Relaxed structures from a DFT study of HfCp2Cl2 adsorbed on TiN(111), with a full layer of NH in the places of the next N

They can include metastable forms and reference structures, such as a clean host or a free molecule. Learned potentials proposed many of the starting structures, and made any amorphous part.

A slab (C10Cl2H22HfN48O12Ti48), relaxed in r2SCAN+rVV10 with the first 48 atoms held:
143
Lattice="10.3475 0 0 -5.1737 8.9612 0 0 0 31" pbc="T T F"
O 1.725 0 5
O 6.898 0 5
O -0.862 1.494 5
O 4.311 1.494 5
O 1.725 2.987 5
O 6.898 2.987 5
O -0.862 4.481 5
O 4.311 4.481 5
O -3.449 5.974 5
O 1.725 5.974 5
O -0.862 7.468 5
O 4.311 7.468 5
Ti 3.449 0 5.95
Ti 8.623 0 5.95
Ti 0.862 1.494 5.95
Ti 6.036 1.494 5.95
Ti -1.725 2.987 5.95
Ti 3.449 2.987 5.95
Ti 0.862 4.481 5.95
Ti 6.036 4.481 5.95
Ti -1.725 5.974 5.95
Ti 3.449 5.974 5.95
Ti -4.311 7.468 5.95
Ti 0.862 7.468 5.95
N 0 0 7.17
N 5.174 0 7.17
N 2.587 1.494 7.17
N 7.761 1.494 7.17
N 0 2.987 7.17
N 5.174 2.987 7.17
N -2.587 4.481 7.17
N 2.587 4.481 7.17
N 0 5.974 7.17
N 5.174 5.974 7.17
N -2.587 7.468 7.17
N 2.587 7.468 7.17
Ti 1.725 0 8.389
Ti 6.898 0 8.389
Ti -0.862 1.494 8.389
Ti 4.311 1.494 8.389
Ti 1.725 2.987 8.389
Ti 6.898 2.987 8.389
Ti -0.862 4.481 8.389
Ti 4.311 4.481 8.389
Ti -3.449 5.974 8.389
Ti 1.725 5.974 8.389
Ti -0.862 7.468 8.389
Ti 4.311 7.468 8.389
N 3.449 0.001 9.611
N 8.624 0 9.613
N 0.862 1.493 9.613
N 6.037 1.493 9.611
N -1.724 2.986 9.61
N 3.449 2.987 9.611
N 0.863 4.48 9.61
N 6.036 4.481 9.608
N -1.725 5.975 9.608
N 3.449 5.976 9.611
N -4.312 7.47 9.611
N 0.863 7.469 9.611
Ti 0.001 0.002 10.847
Ti 5.175 0.003 10.835
Ti 2.588 1.492 10.839
Ti 7.762 1.494 10.838
Ti 0 2.989 10.838
Ti 5.177 2.99 10.83
Ti -2.586 4.481 10.826
Ti 2.586 4.483 10.832
Ti -0.002 5.973 10.828
Ti 5.171 5.972 10.833
Ti -2.583 7.471 10.833
Ti 2.587 7.468 10.838
N 1.724 2.988 12.05
N 6.899 2.988 12.049
N -0.862 4.48 12.047
N 4.312 4.484 12.049
N -3.449 5.973 12.04
N 1.727 5.974 12.049
N -0.863 7.471 12.049
N 1.728 0.002 12.06
N 6.899 0.002 12.053
N -0.863 1.494 12.06
N 4.312 1.491 12.052
N 4.309 7.467 12.057
Ti 8.617 0.007 13.301
Ti 0.864 1.505 13.298
Ti 6.027 1.493 13.284
Ti -1.721 2.99 13.285
Ti 3.458 2.999 13.267
Ti 0.873 4.492 13.28
Ti 6.046 4.479 13.275
Ti -1.719 5.968 13.265
Ti 3.464 5.983 13.303
Ti -4.307 7.471 13.275
Ti 0.856 7.47 13.272
Ti -1.735 8.96 13.308
N 0 0.001 14.353
N 2.59 1.506 14.354
N 7.757 1.495 14.364
N 0.005 2.994 14.36
N 5.176 2.988 14.352
N -2.587 4.484 14.354
N 2.59 4.483 14.359
N 0 5.975 14.351
N 5.181 5.974 14.351
N -2.59 7.459 14.357
N 2.581 7.468 14.353
N -0.002 8.959 14.36
H 2.642 1.614 15.36
H 7.681 1.557 15.374
H 5.176 3.01 15.367
H 0.001 3.052 15.372
H 2.568 4.442 15.372
H 7.734 4.508 15.369
H 5.322 5.937 15.357
H -0.029 5.965 15.366
H -2.577 7.247 15.351
H 2.458 7.424 15.357
H -0.004 8.946 15.375
H 5.197 8.892 15.363
H -3.179 8.896 16.332
H 3.524 8.838 16.625
H 3.734 6.184 16.81
H 0.052 1.548 17.209
C 1.855 0.259 17.354
C 3.479 8.265 17.541
Cl 6.597 6.006 17.582
C 3.561 6.857 17.636
C 0.824 1.102 17.819
H -1.666 8.194 18.443
C -2.514 8.86 18.468
Hf 5.572 7.818 18.813
C 3.276 8.777 18.852
C 3.44 6.5 18.996
H 8.329 0.856 19.113
C 0.97 1.241 19.225
H 3.517 5.502 19.401
C 2.124 0.519 19.612
C 3.247 7.686 19.744
H 0.338 1.822 19.879
H 2.489 0.411 20.62
H 3.143 7.746 20.816
Cl 6.053 6.987 21.008

A slab (C10Cl2H22HfN48O12Ti48), relaxed in r2SCAN+rVV10 with the first 48 atoms held:
143
Lattice="10.3475 0 0 -5.1737 8.9612 0 0 0 31" pbc="T T F"
O 1.725 0 5
O 6.898 0 5
O -0.862 1.494 5
O 4.311 1.494 5
O 1.725 2.987 5
O 6.898 2.987 5
O -0.862 4.481 5
O 4.311 4.481 5
O -3.449 5.974 5
O 1.725 5.974 5
O -0.862 7.468 5
O 4.311 7.468 5
Ti 3.449 0 5.95
Ti 8.623 0 5.95
Ti 0.862 1.494 5.95
Ti 6.036 1.494 5.95
Ti -1.725 2.987 5.95
Ti 3.449 2.987 5.95
Ti 0.862 4.481 5.95
Ti 6.036 4.481 5.95
Ti -1.725 5.974 5.95
Ti 3.449 5.974 5.95
Ti -4.311 7.468 5.95
Ti 0.862 7.468 5.95
N 0 0 7.17
N 5.174 0 7.17
N 2.587 1.494 7.17
N 7.761 1.494 7.17
N 0 2.987 7.17
N 5.174 2.987 7.17
N -2.587 4.481 7.17
N 2.587 4.481 7.17
N 0 5.974 7.17
N 5.174 5.974 7.17
N -2.587 7.468 7.17
N 2.587 7.468 7.17
Ti 1.725 0 8.389
Ti 6.898 0 8.389
Ti -0.862 1.494 8.389
Ti 4.311 1.494 8.389
Ti 1.725 2.987 8.389
Ti 6.898 2.987 8.389
Ti -0.862 4.481 8.389
Ti 4.311 4.481 8.389
Ti -3.449 5.974 8.389
Ti 1.725 5.974 8.389
Ti -0.862 7.468 8.389
Ti 4.311 7.468 8.389
N 3.45 0 9.608
N 8.622 -0.001 9.611
N 0.862 1.494 9.608
N 6.036 1.495 9.611
N -1.725 2.988 9.611
N 3.451 2.99 9.611
N 0.863 4.482 9.611
N 6.036 4.481 9.613
N -1.725 5.973 9.611
N 3.45 5.974 9.613
N 0.863 7.467 9.611
N 6.035 7.466 9.611
Ti -0.003 0.005 10.831
Ti 5.171 0.002 10.83
Ti 2.587 1.494 10.825
Ti 7.759 1.493 10.835
Ti 0.003 2.986 10.83
Ti 5.175 2.989 10.839
Ti -2.586 4.484 10.84
Ti 2.587 4.482 10.839
Ti 0 5.973 10.834
Ti 5.173 5.974 10.844
Ti -2.581 7.467 10.831
Ti 2.589 7.471 10.84
N 1.726 0.003 12.037
N 4.312 1.494 12.047
N 1.725 2.988 12.047
N 6.902 0.001 12.052
N 9.485 1.491 12.051
N 6.897 2.988 12.053
N -0.863 4.484 12.052
N 4.312 4.482 12.062
N -3.445 5.971 12.056
N 1.726 5.973 12.052
N -0.864 7.466 12.05
N 4.307 7.47 12.056
Ti 3.454 0.013 13.272
Ti 0.871 1.505 13.271
Ti 6.048 1.489 13.282
Ti -1.719 2.986 13.272
Ti 3.451 2.99 13.282
Ti 0.853 4.489 13.282
Ti 6.036 4.478 13.305
Ti -1.735 5.987 13.308
Ti 3.446 5.973 13.304
Ti -4.308 7.474 13.259
Ti 0.858 7.473 13.271
Ti 3.466 8.959 13.309
N 0.012 0.002 14.352
N 5.174 0.002 14.352
N 2.585 1.492 14.355
N 7.764 1.494 14.36
N 0.002 2.989 14.352
N 5.176 2.981 14.361
N 2.58 4.479 14.361
N 7.761 4.476 14.357
N -0.002 5.977 14.36
N 5.176 5.979 14.353
N -2.591 7.478 14.352
N 2.582 7.466 14.357
H 0.189 0.036 15.352
H 2.563 1.45 15.37
H 7.752 1.505 15.375
H 5.145 2.868 15.369
H 0 2.951 15.366
H 2.499 4.394 15.368
H 7.81 4.377 15.364
H 0.014 5.974 15.375
H 5.241 6.104 15.356
H 2.466 7.455 15.363
H -2.65 7.639 15.353
H -0.031 8.943 15.366
H 5.78 4.542 16.678
H 3.603 5.765 16.715
H -2.401 6.097 16.716
H 3.916 8.412 16.67
C 6.334 4.826 17.561
C -2.85 5.628 17.579
C 3.582 6.414 17.578
C 3.723 7.819 17.552
Cl -3.59 8.692 17.574
Hf 5.7 6.895 18.803
C 6.061 4.43 18.899
C -2.417 5.749 18.919
C 3.368 6.025 18.93
C 3.619 8.299 18.878
H 8.91 0.362 19.194
H 5.256 3.787 19.22
H 3.194 5.021 19.282
H -1.585 6.341 19.267
C 7.053 4.992 19.73
C 3.38 7.191 19.724
H 7.106 4.903 20.803
H 3.276 7.228 20.797
Cl -4.151 7.743 20.988

A slab (C10Cl2H22HfN48O12Ti48), relaxed in r2SCAN+rVV10 with the first 48 atoms held:
143
Lattice="10.3475 0 0 -5.1737 8.9612 0 0 0 31" pbc="T T F"
O 1.725 0 5
O 6.898 0 5
O -0.862 1.494 5
O 4.311 1.494 5
O 1.725 2.987 5
O 6.898 2.987 5
O -0.862 4.481 5
O 4.311 4.481 5
O -3.449 5.974 5
O 1.725 5.974 5
O -0.862 7.468 5
O 4.311 7.468 5
Ti 3.449 0 5.95
Ti 8.623 0 5.95
Ti 0.862 1.494 5.95
Ti 6.036 1.494 5.95
Ti -1.725 2.987 5.95
Ti 3.449 2.987 5.95
Ti 0.862 4.481 5.95
Ti 6.036 4.481 5.95
Ti -1.725 5.974 5.95
Ti 3.449 5.974 5.95
Ti -4.311 7.468 5.95
Ti 0.862 7.468 5.95
N 0 0 7.17
N 5.174 0 7.17
N 2.587 1.494 7.17
N 7.761 1.494 7.17
N 0 2.987 7.17
N 5.174 2.987 7.17
N -2.587 4.481 7.17
N 2.587 4.481 7.17
N 0 5.974 7.17
N 5.174 5.974 7.17
N -2.587 7.468 7.17
N 2.587 7.468 7.17
Ti 1.725 0 8.389
Ti 6.898 0 8.389
Ti -0.862 1.494 8.389
Ti 4.311 1.494 8.389
Ti 1.725 2.987 8.389
Ti 6.898 2.987 8.389
Ti -0.862 4.481 8.389
Ti 4.311 4.481 8.389
Ti -3.449 5.974 8.389
Ti 1.725 5.974 8.389
Ti -0.862 7.468 8.389
Ti 4.311 7.468 8.389
N 3.45 0.001 9.612
N 8.622 0.002 9.61
N 0.863 1.494 9.61
N 6.035 1.494 9.614
N 3.451 2.986 9.612
N 8.621 2.987 9.611
N 0.862 4.481 9.609
N 6.036 4.479 9.612
N -1.726 5.975 9.611
N 3.449 5.974 9.609
N -4.311 7.468 9.609
N 0.862 7.47 9.61
Ti 0 0.002 10.829
Ti 5.173 0.001 10.843
Ti 2.589 1.496 10.837
Ti 7.763 1.495 10.841
Ti 0.002 2.989 10.83
Ti 5.175 2.984 10.847
Ti 2.585 4.483 10.828
Ti 7.759 4.48 10.839
Ti 0.003 5.975 10.829
Ti 5.174 5.98 10.831
Ti -2.59 7.467 10.835
Ti 2.587 7.469 10.828
N -0.863 1.494 12.048
N 1.724 2.989 12.049
N -0.86 4.48 12.047
N 4.311 4.48 12.046
N 1.723 5.974 12.046
N -0.862 7.47 12.048
N 4.313 7.468 12.046
N -3.451 8.96 12.05
N 6.896 0.002 12.054
N 4.312 1.495 12.065
N 6.898 2.985 12.063
N -3.451 5.977 12.053
Ti 3.452 0.013 13.289
Ti 0.848 1.493 13.27
Ti 6.037 1.504 13.318
Ti -1.726 2.991 13.289
Ti 3.442 2.991 13.292
Ti 0.861 4.48 13.285
Ti 6.048 4.497 13.287
Ti -1.713 5.992 13.272
Ti 3.45 5.968 13.267
Ti -4.307 7.469 13.294
Ti 0.872 7.469 13.28
Ti 3.45 8.95 13.271
N -2.578 4.49 14.341
N 2.584 4.481 14.349
N 10.344 0 14.357
N 2.577 1.495 14.353
N 7.764 1.491 14.363
N -0.004 2.986 14.359
N 5.171 3.002 14.361
N 0 5.976 14.355
N 5.172 5.973 14.358
N -2.583 7.473 14.359
N 2.59 7.464 14.353
N 0.001 8.957 14.361
H -2.474 4.559 15.345
H 7.867 1.349 15.362
H 2.424 1.467 15.355
H 0.005 2.989 15.374
H 5.147 3.155 15.364
H 2.603 4.487 15.365
H 0.015 5.959 15.37
H 5.027 5.958 15.363
H 2.603 7.395 15.366
H -2.573 7.471 15.374
H -0.014 8.855 15.37
H 5.161 8.939 15.372
H 4.157 1.687 16.344
H 7.277 2.898 16.529
H 6.501 5.421 16.89
C 4.28 1.481 17.398
H 6.342 0.667 17.48
C 7.272 3.422 17.475
Cl 3.758 4.77 17.633
C 6.877 4.768 17.662
C 5.436 0.944 17.999
H 2.34 2.129 18.288
C 3.318 1.694 18.423
C 7.672 2.912 18.741
Hf 5.223 3.284 18.849
H 8.044 1.918 18.938
C 6.991 5.076 19.033
C 5.211 0.859 19.396
H 6.71 6.006 19.502
C 3.886 1.297 19.646
C 7.496 3.932 19.697
H 5.909 0.497 20.136
H 3.424 1.371 20.616
H 7.675 3.847 20.758
Cl 4.626 3.984 21.06

A slab (C10Cl2H22HfN48O12Ti48), relaxed in rev-vdW-DF2 with the first 48 atoms held:
143
Lattice="10.362 0 0 -5.181 8.9737 0 0 0 31.0434" pbc="T T F"
O 1.727 0 5.007
O 6.908 0 5.007
O -0.863 1.496 5.007
O 4.317 1.496 5.007
O 1.727 2.991 5.007
O 6.908 2.991 5.007
O -0.863 4.487 5.007
O 4.317 4.487 5.007
O -3.454 5.982 5.007
O 1.727 5.982 5.007
O -0.863 7.479 5.007
O 4.317 7.479 5.007
Ti 3.454 0 5.958
Ti 8.635 0 5.958
Ti 0.863 1.496 5.958
Ti 6.045 1.496 5.958
Ti -1.727 2.991 5.958
Ti 3.454 2.991 5.958
Ti 0.863 4.487 5.958
Ti 6.045 4.487 5.958
Ti -1.727 5.982 5.958
Ti 3.454 5.982 5.958
Ti -4.317 7.479 5.958
Ti 0.863 7.479 5.958
N 0 0 7.18
N 5.181 0 7.18
N 2.591 1.496 7.18
N 7.772 1.496 7.18
N 0 2.991 7.18
N 5.181 2.991 7.18
N -2.591 4.487 7.18
N 2.591 4.487 7.18
N 0 5.982 7.18
N 5.181 5.982 7.18
N -2.591 7.479 7.18
N 2.591 7.479 7.18
Ti 1.727 0 8.401
Ti 6.908 0 8.401
Ti -0.863 1.496 8.401
Ti 4.317 1.496 8.401
Ti 1.727 2.991 8.401
Ti 6.908 2.991 8.401
Ti -0.863 4.487 8.401
Ti 4.317 4.487 8.401
Ti -3.454 5.982 8.401
Ti 1.727 5.982 8.401
Ti -0.863 7.479 8.401
Ti 4.317 7.479 8.401
N 3.454 0.002 9.624
N 8.636 0 9.626
N 0.864 1.496 9.626
N 6.045 1.495 9.624
N -1.726 2.99 9.623
N 3.454 2.992 9.624
N 0.864 4.487 9.623
N 6.045 4.488 9.621
N -1.727 5.984 9.622
N 3.454 5.984 9.624
N -4.318 7.48 9.625
N 0.864 7.479 9.624
Ti 5.184 2.994 10.845
Ti -2.589 4.487 10.843
Ti 2.59 4.49 10.849
Ti -0.001 5.983 10.845
Ti 5.179 5.981 10.849
Ti -2.587 7.482 10.85
Ti 0.002 0.002 10.861
Ti 5.183 0.004 10.85
Ti 2.592 1.495 10.855
Ti 7.773 1.498 10.852
Ti -0.001 2.994 10.853
Ti 2.59 7.479 10.854
N 1.73 0.002 12.076
N 6.908 0.002 12.068
N -0.864 1.497 12.074
N 4.318 1.494 12.067
N 1.726 2.993 12.066
N 6.909 2.992 12.065
N -0.863 4.487 12.064
N 4.318 4.491 12.065
N -3.453 5.982 12.057
N 1.729 5.983 12.067
N -0.865 7.481 12.065
N 4.315 7.478 12.072
Ti 8.628 0.007 13.311
Ti 0.866 1.506 13.312
Ti 6.036 1.495 13.298
Ti -1.724 2.993 13.301
Ti 3.463 3.003 13.283
Ti 0.873 4.496 13.297
Ti 6.053 4.485 13.289
Ti -1.723 5.975 13.282
Ti 3.467 5.992 13.318
Ti -4.314 7.481 13.293
Ti 0.856 7.48 13.289
Ti -1.736 8.972 13.321
N -0.002 0.001 14.378
N 2.594 1.507 14.379
N 7.768 1.496 14.389
N 0.004 2.996 14.387
N 5.183 2.992 14.378
N -2.591 4.49 14.38
N 2.594 4.489 14.385
N -0.001 5.983 14.378
N 5.188 5.983 14.377
N -2.594 7.47 14.383
N 2.586 7.48 14.379
N -0.003 8.972 14.387
H 2.655 1.611 15.395
H 7.699 1.552 15.409
H -0.001 3.039 15.41
H 5.186 3.014 15.403
H 2.577 4.451 15.408
H 7.747 4.511 15.404
H 5.321 5.944 15.393
H -0.027 5.973 15.402
H -2.58 7.284 15.391
H 2.474 7.451 15.395
H 5.175 8.921 15.398
H -0.003 8.964 15.411
H -3.285 8.964 16.393
H 3.554 8.877 16.761
H 3.72 6.201 16.9
C 1.827 0.263 17.446
H 0.044 1.609 17.489
Cl 6.592 5.977 17.635
C 3.566 6.869 17.744
C 3.505 8.284 17.673
C 0.845 1.103 18.025
H -1.646 8.117 18.37
C -2.484 8.799 18.488
Hf 5.608 7.782 18.922
C 3.322 8.78 18.999
C 3.449 6.489 19.104
H 8.399 0.85 19.282
C 1.083 1.159 19.428
H 3.511 5.476 19.494
C 2.247 0.39 19.701
C 3.282 7.67 19.877
H 0.501 1.717 20.158
H 2.677 0.219 20.682
H 3.185 7.715 20.957
Cl 6.094 6.916 21.109

A slab (C10Cl2H22HfN48O12Ti48), relaxed in vdW-DF2 with the first 48 atoms held:
143
Lattice="10.6041 0 0 -5.3021 9.1834 0 0 0 31.7688" pbc="T T F"
O 1.768 0 5.124
O 7.069 0 5.124
O -0.883 1.531 5.124
O 4.418 1.531 5.124
O 1.768 3.061 5.124
O 7.069 3.061 5.124
O -0.883 4.592 5.124
O 4.418 4.592 5.124
O -3.535 6.122 5.124
O 1.768 6.122 5.124
O -0.883 7.653 5.124
O 4.418 7.653 5.124
Ti 3.534 0 6.098
Ti 8.837 0 6.098
Ti 0.883 1.531 6.098
Ti 6.186 1.531 6.098
Ti -1.768 3.061 6.098
Ti 3.534 3.061 6.098
Ti 0.883 4.592 6.098
Ti 6.186 4.592 6.098
Ti -1.768 6.122 6.098
Ti 3.534 6.122 6.098
Ti -4.418 7.653 6.098
Ti 0.883 7.653 6.098
N 0 0 7.348
N 5.302 0 7.348
N 2.651 1.531 7.348
N 7.953 1.531 7.348
N 0 3.061 7.348
N 5.302 3.061 7.348
N -2.651 4.592 7.348
N 2.651 4.592 7.348
N 0 6.122 7.348
N 5.302 6.122 7.348
N -2.651 7.653 7.348
N 2.651 7.653 7.348
Ti 1.768 0 8.597
Ti 7.069 0 8.597
Ti -0.883 1.531 8.597
Ti 4.418 1.531 8.597
Ti 1.768 3.061 8.597
Ti 7.069 3.061 8.597
Ti -0.883 4.592 8.597
Ti 4.418 4.592 8.597
Ti -3.535 6.122 8.597
Ti 1.768 6.122 8.597
Ti -0.883 7.653 8.597
Ti 4.418 7.653 8.597
N 3.535 0.002 9.847
N 8.837 0 9.849
N 0.884 1.531 9.849
N 6.186 1.53 9.847
N -1.766 3.06 9.847
N 3.534 3.062 9.848
N 0.884 4.591 9.848
N 6.186 4.592 9.845
N -1.767 6.123 9.845
N 3.534 6.123 9.847
N -4.419 7.654 9.848
N 0.884 7.654 9.848
Ti 0 0.003 11.11
Ti 5.303 0.004 11.102
Ti 2.652 1.53 11.107
Ti 7.954 1.532 11.105
Ti 0.001 3.063 11.107
Ti 5.306 3.064 11.097
Ti -2.651 4.594 11.095
Ti 2.65 4.595 11.104
Ti -0.002 6.122 11.098
Ti 5.299 6.12 11.1
Ti -2.645 7.656 11.1
Ti 2.653 7.652 11.107
N 1.77 0.002 12.349
N 7.07 0.002 12.346
N 4.419 1.53 12.346
N 1.766 3.062 12.347
N 7.07 3.062 12.343
N -0.884 4.592 12.343
N 4.418 4.594 12.345
N -3.533 6.121 12.334
N 1.769 6.122 12.347
N -0.884 7.655 12.345
N 4.416 7.651 12.349
N -0.884 1.531 12.353
Ti 8.834 0.008 13.626
Ti 0.885 1.541 13.627
Ti 6.178 1.53 13.613
Ti -1.766 3.064 13.613
Ti 3.541 3.069 13.602
Ti 0.894 4.601 13.615
Ti 6.193 4.589 13.604
Ti -1.764 6.117 13.605
Ti 3.548 6.132 13.635
Ti -4.416 7.656 13.596
Ti 0.879 7.654 13.603
Ti -1.775 9.179 13.632
N 2.653 1.536 14.693
N 7.949 1.532 14.7
N 0.002 3.066 14.7
N 5.303 3.062 14.691
N -2.652 4.595 14.693
N 2.654 4.594 14.699
N -0.001 6.122 14.692
N 5.311 6.122 14.69
N -2.654 7.646 14.689
N 2.647 7.656 14.695
N -5.301 9.182 14.69
N -0.002 9.182 14.699
H 2.697 1.596 15.707
H 7.901 1.568 15.718
H -0.019 3.122 15.718
H 5.306 3.076 15.711
H 2.649 4.572 15.719
H 7.934 4.616 15.713
H -0.024 6.122 15.712
H 5.427 6.082 15.702
H -2.689 7.529 15.701
H 2.57 7.655 15.71
H 5.33 9.116 15.705
H 0.013 9.174 15.718
H 0.764 1.436 17.238
H 4.014 6.748 17.212
H 9.061 0.236 17.328
H -2.352 9.059 17.253
Cl -3.633 6.377 18.045
C 2.496 0.334 18.117
C 1.324 1.139 18.112
C 3.856 7.328 18.107
C 3.747 8.745 18.17
C 3.76 6.816 19.432
Hf -4.653 8.189 19.363
C 2.942 0.206 19.462
C 1.059 1.533 19.463
C 3.562 9.108 19.543
H 3.841 5.779 19.719
H 0.26 2.178 19.79
H -1.517 8.808 19.798
H 8.711 0.923 19.92
C 2.063 0.961 20.289
C 3.559 7.915 20.314
H 2.131 1.054 21.361
H 3.457 7.856 21.385
Cl -4.121 7.299 21.571
